Relaxed surfaces of Sb3AsTe3 (R-3m)

Miller indices refer to the conventional cell with roughly a = 4.3 Å, c = 84.5 Å. A slab's termination, or an adsorbate's site, needn't be the most stable one. Unless it was free, the lattice is the bulk crystal's, which may come from another functional.

A (0001) slab (2 As, 6 Sb and 6 Te atoms), relaxed in r2SCAN+D4:
14
Lattice="4.214 0 0 -2.107 3.6495 0 0 0 39.1801" pbc="T T F"
Te 0 0 7.141
Sb 2.107 1.216 8.854
Te 0 2.433 10.872
Sb 0 0 12.88
Te 2.107 1.216 14.618
Sb 0 2.433 17.234
As 0 0 18.561
As 2.107 1.216 20.619
Sb 0 2.433 21.946
Te 0 0 24.562
Sb 2.107 1.216 26.3
Te 0 2.433 28.308
Sb 0 0 30.326
Te 2.107 1.216 32.039

A (0 1 -1 14) slab (8 As, 24 Sb and 24 Te atoms), relaxed in r2SCAN+D4 with the first 14 atoms held:
56
Lattice="4.214 0 0 0 32.7699 0 0 0 26.7809" pbc="T T F"
Sb 0 15.813 13.054
Te 2.107 27.601 13.105
Sb 0 20.797 13.238
Te 2.107 23.146 13.243
Sb 0 25.496 13.249
Te 0 7.027 13.405
As 0 11.661 13.376
As 2.107 14.049 13.405
Te 2.107 18.683 13.376
Sb 2.107 0.214 13.532
Te 0 2.563 13.537
Sb 2.107 4.913 13.543
Sb 2.107 9.897 13.727
Te 0 30.879 13.675
Te 0 6.489 7.224
Te 0 11.108 7.169
Sb 2.107 4.278 7.253
Te 0 2.046 7.397
Sb 2.107 9.158 7.399
Sb 2.107 13.926 7.927
As 0 15.644 8.075
Te 0 29.69 9.924
Sb 0 1.954 10.206
Te 2.107 4.438 10.228
Sb 0 6.691 10.208
Sb 2.107 18.203 10.224
Te 0 25.196 10.162
Sb 2.107 27.775 10.231
Te 2.107 8.887 10.272
Te 0 20.762 10.317
Sb 2.107 23.052 10.334
As 0 16.443 10.417
As 2.107 13.412 10.54
Te 2.107 32.675 10.471
Sb 0 11.659 10.608
As 0 12.298 16.241
Sb 2.107 14.051 16.173
Te 0 25.805 16.31
Sb 0 2.658 16.447
As 2.107 9.267 16.363
Te 2.107 4.948 16.464
Te 0 16.823 16.508
Sb 0 30.705 16.55
Te 2.107 0.514 16.619
Sb 0 7.507 16.557
Sb 2.107 19.019 16.572
Te 0 21.272 16.553
Sb 2.107 23.755 16.575
Te 2.107 28.79 16.857
As 2.107 10.066 18.706
Sb 0 11.784 18.854
Sb 0 16.551 19.382
Te 2.107 23.664 19.384
Sb 0 21.432 19.528
Te 2.107 14.602 19.612
Te 2.107 19.221 19.556

A (01-15) slab (6 As, 18 Sb and 18 Te atoms), relaxed in r2SCAN+D4 with the first 16 atoms held:
42
Lattice="4.214 0 0 2.107 28.6499 0 0 0 24.7123" pbc="T T F"
Te 2.107 2.017 10.44
Te 4.214 20.434 10.706
Te 4.214 9.584 10.839
Sb 2.107 27.849 11.072
Sb 2.107 18.481 11.527
Sb 2.107 7.641 11.661
As 4.214 26.297 11.98
Te 4.214 16.259 12.289
Te 4.214 5.418 12.423
As 2.107 24.03 12.732
Sb 2.107 14.036 13.051
Sb 2.107 3.196 13.185
Sb 4.214 22.477 13.64
Te 4.214 12.093 13.874
Te 4.214 1.243 14.006
Te 2.107 19.659 14.273
Te 2.107 21.533 7.133
Te 2.107 10.561 7.257
Sb 4.214 19.723 7.901
Sb 2.107 0.413 8.019
Sb 4.214 8.822 8.064
As 2.107 27.366 8.472
Te 2.107 6.183 8.771
Te 2.107 17.24 8.875
Sb 4.214 15.047 9.47
Sb 4.214 4.262 9.567
As 4.214 24.998 9.646
Sb 2.107 23.345 10.009
Te 2.107 13.072 10.33
Te 2.107 8.605 14.382
Sb 4.214 26.981 14.704
Sb 4.214 17.415 15.145
As 2.107 25.329 15.066
Sb 4.214 6.63 15.242
Te 2.107 4.436 15.838
Te 2.107 15.494 15.941
As 4.214 22.96 16.24
Sb 4.214 12.855 16.649
Sb 2.107 21.263 16.693
Sb 4.214 1.954 16.811
Te 2.107 11.116 17.455
Te 2.107 0.144 17.579

A (2 1 -3 10) slab (16 As, 48 Sb and 48 Te atoms), relaxed in r2SCAN+D4 with the first 48 atoms held:
112
Lattice="11.1493 0 0 1.5928 28.3718 0 0 0 26.9358" pbc="T T F"
Te 7.167 11.466 11.223
Te 5.575 22.199 11.324
Te 4.778 7.707 11.375
Te 2.389 3.937 11.528
Te 3.186 18.43 11.478
Te 11.946 14.671 11.629
As 1.593 28.343 11.713
Sb 10.353 24.933 11.807
Sb 9.557 9.839 11.956
Sb 7.964 20.562 12.059
Sb 7.167 5.798 12.154
Sb 5.575 16.521 12.257
Sb 4.778 1.427 12.406
As 3.982 26.389 12.5
Te 3.186 11.689 12.585
Te 0.796 7.93 12.736
Te 1.593 22.423 12.686
Te 10.353 18.653 12.839
Te 9.557 4.161 12.889
Te 7.964 14.894 12.99
As 7.167 0.195 13.074
Sb 6.371 25.156 13.169
Sb 5.575 10.063 13.318
Sb 3.982 20.786 13.42
Sb 3.186 6.021 13.515
Sb 1.593 16.744 13.618
Sb 0.796 1.651 13.767
Te 10.353 11.913 13.946
As 11.149 26.612 13.861
Te 8.76 22.646 14.047
Te 7.964 8.154 14.097
Te 6.371 18.877 14.2
Te 5.575 4.384 14.25
As 3.186 0.418 14.436
Te 3.982 15.118 14.351
Sb 2.389 25.38 14.53
Sb 1.593 10.286 14.679
Sb 11.149 21.009 14.782
Sb 10.353 6.245 14.877
Sb 8.76 16.968 14.979
Sb 7.964 1.874 15.128
As 7.167 26.836 15.222
Te 6.371 12.136 15.307
Te 4.778 22.87 15.408
Te 3.982 8.377 15.458
Te 1.593 4.608 15.611
Te 2.389 19.1 15.561
Te 11.149 15.341 15.712
Te 7.876 10.933 7.116
Te 6.247 21.692 7.21
Sb 10.106 9.36 7.883
Sb 8.469 20.04 8.006
Te 3.88 11.124 8.403
Te 2.228 21.781 8.449
Sb 5.556 1.175 8.647
Te 1.671 7.32 8.558
Te 11.191 18.047 8.693
As 4.956 26.178 9.011
Sb 6.251 9.772 9.075
Sb 4.638 20.473 9.112
As 9.379 28.156 9.215
Sb 3.954 5.226 9.556
Te 8.76 7.567 9.638
Sb 2.506 15.998 9.748
Te 11.126 11.239 9.769
Te 9.529 21.937 9.837
Sb 1.443 1.284 9.851
Te 7.171 18.38 9.881
Te 6.41 3.659 9.983
Sb 6.936 24.845 10.11
As 12.085 26.284 10.231
Te 4.933 14.645 10.278
As 5.329 28.365 10.296
Sb 2.446 9.651 10.368
Sb 11.947 20.238 10.386
Sb 11.213 6.122 10.543
Sb 3.151 24.842 10.533
Sb 9.707 16.58 10.704
As 8.48 26.761 11.011
Sb 8.764 1.38 11.195
Sb 9.553 25.427 15.74
As 9.837 0.046 15.925
Sb 8.61 10.227 16.232
Sb 4.016 1.965 16.403
Sb 7.103 20.685 16.393
Sb 6.369 6.569 16.55
Sb 4.722 17.156 16.568
As 3.431 26.814 16.639
As 6.232 0.523 16.704
Te 2.234 12.162 16.658
Sb 0.231 1.962 16.826
Te 11.907 23.148 16.953
Te 8.787 4.87 17.099
Te 11.146 8.427 17.054
Sb 5.724 25.523 17.085
Sb 4.662 10.809 17.188
Te 7.191 15.568 17.167
Te 9.557 19.24 17.298
Sb 3.213 21.581 17.379
As 10.53 27.022 17.72
Sb 2.53 6.334 17.824
As 2.212 0.629 17.925
Sb 12.065 17.035 17.861
Te 7.126 8.76 18.242
Sb 1.612 25.632 18.288
Te 5.496 19.487 18.378
Te 4.939 5.026 18.487
Te 3.288 15.683 18.533
Sb 9.848 6.767 18.93
Sb 8.21 17.447 19.053
Te 0.92 5.115 19.726
Te 10.441 15.874 19.819

A (0 1 -1 11) slab (8 As, 24 Sb and 24 Te atoms), relaxed in r2SCAN+D4 with the first 19 atoms held:
56
Lattice="4.214 0 0 2.107 31.0303 0 0 0 27.22" pbc="T T F"
Sb 4.214 27.114 11.365
Sb 4.214 22.136 11.682
Te 2.107 25.024 11.714
As 2.107 20.417 12.209
As 4.214 18.037 12.42
Te 4.214 13.43 12.914
Sb 2.107 16.318 12.946
Sb 2.107 11.34 13.264
Te 4.214 9.002 13.495
Sb 2.107 6.664 13.725
Te 2.107 1.266 13.842
Te 4.214 4.584 14.08
Sb 2.107 30.216 14.196
Te 4.214 27.878 14.427
Sb 2.107 25.54 14.657
Sb 2.107 20.562 14.975
Te 4.214 23.45 15.007
As 4.214 18.843 15.502
As 2.107 16.463 15.712
Te 2.107 4.719 7.192
Sb 2.107 9.81 7.327
Te 4.214 7.883 7.455
Te 2.107 0.219 7.749
Sb 4.214 2.82 7.657
Sb 2.107 29.017 8.116
Te 4.214 26.835 8.419
Sb 2.107 23.982 8.865
As 4.214 22.222 9.049
Sb 4.214 18.041 9.735
As 2.107 19.726 9.718
Te 2.107 15.287 9.773
Sb 4.214 13.334 9.967
Te 2.107 10.67 10.137
Te 4.214 2.944 10.538
Sb 4.214 8.395 10.643
Sb 2.107 0.832 10.733
Te 2.107 6.284 10.834
Te 2.107 29.45 10.992
Sb 4.214 14.692 16.038
Te 2.107 11.971 16.455
Sb 4.214 9.774 16.892
Te 2.107 7.431 16.973
Te 2.107 30.484 17.061
Sb 4.214 4.721 17.255
Sb 4.214 28.374 17.417
Te 2.107 2.808 17.518
Te 2.107 26.092 17.57
Sb 4.214 23.594 17.877
Te 2.107 21.599 18.108
As 2.107 17.151 18.198
Sb 4.214 18.847 18.173
As 4.214 14.714 18.703
Sb 2.107 13.028 19.16
Te 4.214 10.081 19.616
Sb 2.107 7.578 19.825
Te 4.214 5.544 20.165

A (0 1 -1 11) slab (8 As, 24 Sb and 24 Te atoms), relaxed in r2SCAN+D4 with the first 20 atoms held:
56
Lattice="4.214 0 0 2.107 31.0303 0 0 0 27.6886" pbc="T T F"
Sb 2.107 17.415 11.566
Te 4.214 20.303 11.598
As 4.214 15.695 12.092
As 2.107 13.316 12.303
Te 2.107 8.709 12.798
Sb 4.214 11.596 12.83
Sb 4.214 6.619 13.147
Te 2.107 4.281 13.378
Sb 4.214 1.943 13.609
Te 2.107 27.575 13.725
Te 4.214 30.893 13.963
Sb 4.214 25.495 14.08
Te 2.107 23.156 14.31
Sb 4.214 20.818 14.541
Sb 4.214 15.841 14.859
Te 2.107 18.729 14.891
As 2.107 14.122 15.385
As 4.214 11.742 15.596
Te 4.214 7.135 16.091
Sb 2.107 10.022 16.123
Te 4.214 0.126 7.176
Sb 4.214 29.262 7.516
Te 2.107 26.565 7.618
Sb 4.214 24.328 7.94
Te 2.107 22.137 8.243
Sb 4.214 19.244 8.775
As 2.107 17.483 8.935
Sb 2.107 13.294 9.617
As 4.214 14.983 9.602
Te 4.214 10.552 9.676
Sb 2.107 8.567 9.931
Te 4.214 6.053 10.236
Sb 2.107 3.781 10.393
Te 4.214 29.277 10.404
Sb 2.107 27.178 10.54
Te 4.214 1.662 10.765
Te 4.214 24.738 10.823
Sb 2.107 22.446 11.153
Sb 2.107 4.991 16.536
Te 4.214 2.699 16.866
Te 4.214 25.775 16.923
Sb 2.107 0.26 17.149
Sb 2.107 23.656 17.295
Te 2.107 29.191 17.284
Te 4.214 21.384 17.452
Sb 2.107 18.871 17.758
Te 4.214 16.886 18.012
As 4.214 12.455 18.087
Sb 2.107 14.143 18.072
As 2.107 9.954 18.754
Sb 4.214 8.193 18.914
Te 2.107 5.301 19.445
Sb 4.214 3.11 19.748
Te 2.107 0.873 20.071
Sb 2.107 29.206 20.173
Te 4.214 27.312 20.512

A (01-18) slab (6 As, 18 Sb and 18 Te atoms), relaxed in r2SCAN+D4 with the first 17 atoms held:
42
Lattice="4.214 0 0 0 29.64 0 0 0 24.5194" pbc="T T F"
Te 2.107 25.149 10.485
Te 2.107 10.623 10.587
Sb 0 22.276 10.774
Sb 0 8.325 11.076
As 2.107 20.626 11.488
Te 2.107 6.297 11.659
Te 0 2.973 11.792
As 0 18.284 11.962
Sb 2.107 0.945 12.375
Sb 2.107 16.634 12.677
Te 0 28.287 12.864
Te 0 13.76 12.966
Sb 2.107 25.989 13.353
Sb 2.107 11.722 13.545
Te 0 23.951 13.932
Te 0 9.425 14.034
Sb 2.107 21.078 14.221
Te 0 11.976 7.11
Sb 2.107 9.856 7.694
Sb 2.107 23.845 7.895
As 0 22.106 8.141
Te 2.107 4.387 8.337
Te 0 7.688 8.334
Sb 0 2.556 8.94
As 2.107 19.599 9.061
Te 2.107 15.08 9.231
Sb 0 17.929 9.202
Te 2.107 29.483 9.358
Sb 0 13.161 9.656
Sb 0 27.484 9.898
Sb 2.107 6.667 14.522
As 0 19.42 14.511
Te 2.107 1.542 15.213
Te 0 4.857 15.201
As 2.107 16.861 15.314
Sb 0 15.117 15.573
Sb 0 29.133 15.808
Te 2.107 26.877 16.133
Te 2.107 12.019 16.81
Sb 0 24.3 16.805
Sb 0 10.102 16.865
Te 2.107 22.408 17.328

A (1 1 -2 24) slab (12 As, 36 Sb and 36 Te atoms), relaxed in r2SCAN+D4 with the first 32 atoms held:
84
Lattice="7.2989 0 0 2.433 32.6795 0 0 0 24.876" pbc="T T F"
Sb 4.866 6.101 10.516
Sb 8.515 26.47 10.482
Sb 3.649 10.632 10.784
Sb 7.299 31.001 10.75
Sb 2.433 15.449 11.225
As 8.515 19.432 11.163
Te 3.649 3.538 11.432
Te 7.299 23.897 11.392
Te 6.082 28.192 11.518
Te 2.433 7.823 11.552
Te 4.866 32.477 11.639
Te 1.216 12.118 11.679
Sb 6.082 20.566 11.846
As 7.299 16.583 11.908
Sb 1.216 5.015 12.321
Sb 4.866 25.383 12.287
Sb 7.299 9.545 12.589
Sb 3.649 29.914 12.555
Sb 6.082 14.362 13.03
As 4.866 18.345 12.968
Te 7.299 2.451 13.237
Te 3.649 22.81 13.197
Te 2.433 27.105 13.324
Te 6.082 6.737 13.358
Te 8.515 31.391 13.444
Te 4.866 11.031 13.484
As 3.649 15.497 13.713
Sb 2.433 19.48 13.651
Sb 4.866 3.928 14.126
Sb 8.515 24.296 14.092
Sb 3.649 8.459 14.394
Sb 7.299 28.827 14.36
Sb 4.736 0.765 7.474
Sb 3.682 13.141 7.454
Sb 2.471 17.286 7.746
Te 2.577 10.587 7.79
Te 6.257 30.818 7.807
Te 3.736 5.898 7.868
Te 1.315 14.641 7.857
As 8.27 20.711 7.903
Te 7.386 26.222 7.852
As 7.352 18.379 7.958
Te 2.334 2.047 8.09
Sb 6.226 22.298 8.399
Sb 1.399 7.082 8.714
Sb 5.047 27.441 8.688
Sb 3.767 32.182 9
Sb 7.359 11.701 9.067
Te 7.261 4.737 9.442
Sb 6.062 16.502 9.524
As 4.809 20.353 9.477
Te 3.677 25.06 9.523
Te 6.138 9.18 9.712
Te 2.446 29.359 9.886
Te 6.065 0.951 10.021
Sb 2.428 21.53 10.045
Te 4.841 13.276 10.082
As 3.635 17.6 10.185
As 8.53 17.329 14.691
Sb 2.438 13.398 14.831
Te 7.324 21.653 14.794
Te 3.667 1.298 14.855
Te 2.42 5.569 14.99
Te 6.027 25.748 15.164
Te 1.189 9.868 15.353
As 7.356 14.575 15.399
Sb 6.103 18.427 15.352
Te 4.904 30.191 15.434
Sb 4.806 23.228 15.809
Sb 1.099 2.746 15.876
Sb 7.118 7.487 16.188
Sb 3.467 27.846 16.162
Sb 5.939 12.63 16.477
Te 0.099 0.202 16.786
As 4.813 16.55 16.918
Te 4.779 8.707 17.024
As 3.895 14.218 16.973
Te 3.551 20.287 17.019
Te 8.429 29.03 17.008
Te 5.908 4.111 17.069
Sb 2.395 17.643 17.13
Te 2.289 24.342 17.086
Sb 4.996 1.484 17.402
Sb 8.483 21.787 17.422

A (1 2 -3 11) slab (16 As, 48 Sb and 48 Te atoms), relaxed in r2SCAN+D4 with the first 44 atoms held:
112
Lattice="11.1493 0 0 -3.9819 28.4499 0 0 0 25.2372" pbc="T T F"
As -0.796 26.682 10.539
As 1.593 24.577 10.626
Te 6.371 20.533 10.83
Sb 3.982 23.192 10.843
Sb -2.389 18.745 10.974
Te 0 16.685 11.069
Te 7.167 9.718 11.212
Sb 2.389 14.625 11.164
Te 4.778 12.847 11.31
Sb 9.557 7.94 11.358
Sb 3.186 3.82 11.548
Te 0.796 5.88 11.453
Te 5.575 2.032 11.693
Sb 3.982 27.822 11.679
As 6.371 26.437 11.896
As -2.389 24.332 11.983
Te 2.389 20.288 12.187
Sb 0 22.947 12.2
Sb 4.778 18.499 12.331
Te 7.167 16.44 12.427
Sb -1.593 14.38 12.522
Te 3.186 9.473 12.57
Sb 5.575 7.694 12.716
Te 0.796 12.602 12.668
Te 7.964 5.635 12.811
Sb 10.353 3.575 12.906
Te 1.593 1.786 13.05
Sb 0 27.577 13.037
As 4.778 24.087 13.341
As 2.389 26.192 13.254
Te -1.593 20.043 13.545
Sb 7.167 22.702 13.558
Sb 0.796 18.254 13.689
Te 3.186 16.194 13.784
Te -0.796 9.227 13.927
Sb 5.575 14.135 13.879
Te 7.964 12.356 14.025
Sb 1.593 7.449 14.073
Te 3.982 5.389 14.168
Sb 6.371 3.33 14.263
Te 8.76 1.541 14.407
Sb 7.167 27.332 14.394
As -1.593 25.947 14.611
As 0.796 23.842 14.698
Te 7.798 10.619 7.149
Te 1.614 6.802 7.261
Sb -1.059 8.905 7.376
Te 6.437 2.864 7.513
Sb 4.075 4.553 7.512
Sb 8.72 0.163 7.966
As 6.84 26.984 8.188
Sb 5.551 19.242 8.341
Sb 0.551 23.556 8.348
Te 8.759 6.663 8.444
Te 3.848 10.327 8.416
Te 8.017 17.387 8.439
Te 3.326 21.348 8.354
As -1.447 25.227 8.407
Sb -0.635 15.095 8.507
Sb 6.235 8.832 8.607
Te 1.747 13.624 8.594
Sb 0.126 4.921 8.715
Te 2.352 2.749 8.754
Sb 4.812 0.109 9.274
As 3.052 27.024 9.324
Te -0.776 21.123 9.364
Sb 1.568 19.478 9.498
Sb -3.16 23.559 9.524
Te 4.023 17.249 9.589
As 5.845 25.164 9.728
Sb 2.428 8.263 9.767
Te -0.026 9.988 9.825
Sb 6.492 15.292 9.806
Te 8.825 13.318 9.916
Sb 7.266 3.772 9.999
Te 4.782 5.978 9.966
Te 9.598 2.067 10.058
Sb -3.185 28.071 10.356
Sb 3.185 22.453 14.882
Sb 7.865 18.302 15.239
Te 5.533 20.007 15.179
Te 6.306 8.757 15.321
Te -0.8 16.096 15.271
Sb 8.64 6.782 15.431
Te 4.008 12.087 15.413
Sb 1.554 13.811 15.471
As 5.305 25.36 15.509
Te -0.041 4.825 15.649
Sb 2.413 2.597 15.739
Sb 3.16 26.965 15.714
Te 4.758 0.951 15.873
As -3.052 23.5 15.913
Sb -0.83 21.966 15.963
Sb 3.856 17.153 16.522
Te 1.63 19.325 16.483
Te 2.235 8.45 16.644
Sb 8.896 13.242 16.63
Sb 4.617 6.98 16.73
Te 7.114 4.687 16.798
Te 0.134 11.747 16.821
Te 6.372 15.412 16.793
As 1.447 25.297 16.83
Te 0.656 0.726 16.883
Sb 9.58 2.832 16.896
Sb -0.551 26.969 16.889
As 4.31 23.54 17.049
Sb 6.411 21.911 17.271
Sb -0.093 17.521 17.725
Te -2.455 19.211 17.724
Sb 5.041 13.169 17.862
Te 2.368 15.272 17.977
Te 7.333 11.455 18.088

A (0 2 -2 13) slab (12 As, 36 Sb and 36 Te atoms), relaxed in r2SCAN+D4 with the first 44 atoms held:
84
Lattice="4.214 0 0 2.107 58.1839 0 0 0 27.9993" pbc="T T F"
Sb 2.107 4.701 11.354
Sb 2.107 40.587 11.377
Te 4.214 27.76 11.546
As 2.107 50.582 11.672
Sb 2.107 15.529 11.884
Te 4.214 2.436 11.979
Sb 2.107 24.908 12.005
Te 4.214 38.598 12.079
Te 2.107 35.287 12.408
Te 4.214 13.265 12.509
Sb 4.214 48.977 12.482
Sb 2.107 0.172 12.603
As 4.214 23.303 12.816
Te 2.107 46.125 12.941
Sb 2.107 11 13.133
Sb 4.214 33.297 13.11
Te 2.107 56.356 13.302
As 2.107 20.994 13.428
Sb 4.214 44.125 13.64
Te 2.107 31.032 13.735
Te 4.214 9.01 13.835
Sb 4.214 53.504 13.761
Te 2.107 5.699 14.164
Sb 4.214 19.389 14.238
Te 2.107 41.861 14.265
Sb 4.214 28.767 14.359
As 2.107 51.899 14.572
Te 2.107 16.537 14.697
Sb 4.214 3.71 14.866
Sb 4.214 39.596 14.889
Te 2.107 26.768 15.058
As 4.214 49.59 15.184
Sb 4.214 14.538 15.396
Te 2.107 1.445 15.491
Sb 4.214 23.916 15.517
Te 2.107 37.606 15.591
Te 4.214 34.295 15.92
Te 2.107 12.273 16.021
Sb 2.107 47.985 15.994
Sb 2.107 57.363 16.115
As 2.107 22.311 16.328
Te 4.214 45.133 16.453
Sb 4.214 10.008 16.645
Sb 2.107 32.306 16.622
Te 2.107 8.317 7.545
Sb 4.214 6.443 7.936
Te 2.107 3.682 8.523
As 4.214 52.067 8.711
Te 4.214 36.445 8.864
Sb 2.107 50.356 9.032
Sb 4.214 1.591 9.122
Sb 2.107 34.659 9.595
Te 4.214 47.365 9.708
Te 4.214 57.639 9.787
Sb 2.107 45.353 10.147
Te 4.214 32.061 10.338
Sb 2.107 54.922 10.415
As 4.214 22.244 10.532
Te 4.214 6.757 10.769
Sb 2.107 20.523 10.82
Te 4.214 42.946 10.844
Sb 2.107 29.916 10.934
As 4.214 53.252 10.924
Te 4.214 17.614 11.552
Te 4.214 55.279 16.447
As 4.214 19.641 17.075
Sb 2.107 42.977 17.065
Te 2.107 7.952 17.231
Te 4.214 29.947 17.155
Sb 2.107 52.37 17.18
As 4.214 50.649 17.467
Sb 2.107 17.971 17.584
Te 4.214 40.832 17.661
Sb 2.107 27.54 17.852
Te 4.214 15.254 18.212
Te 4.214 25.528 18.291
Sb 2.107 38.234 18.404
Sb 2.107 13.118 18.877
Sb 2.107 22.537 18.967
Te 4.214 36.448 19.136
As 4.214 20.826 19.288
Te 4.214 11.028 19.476
Sb 2.107 8.266 20.063
Te 4.214 6.392 20.455
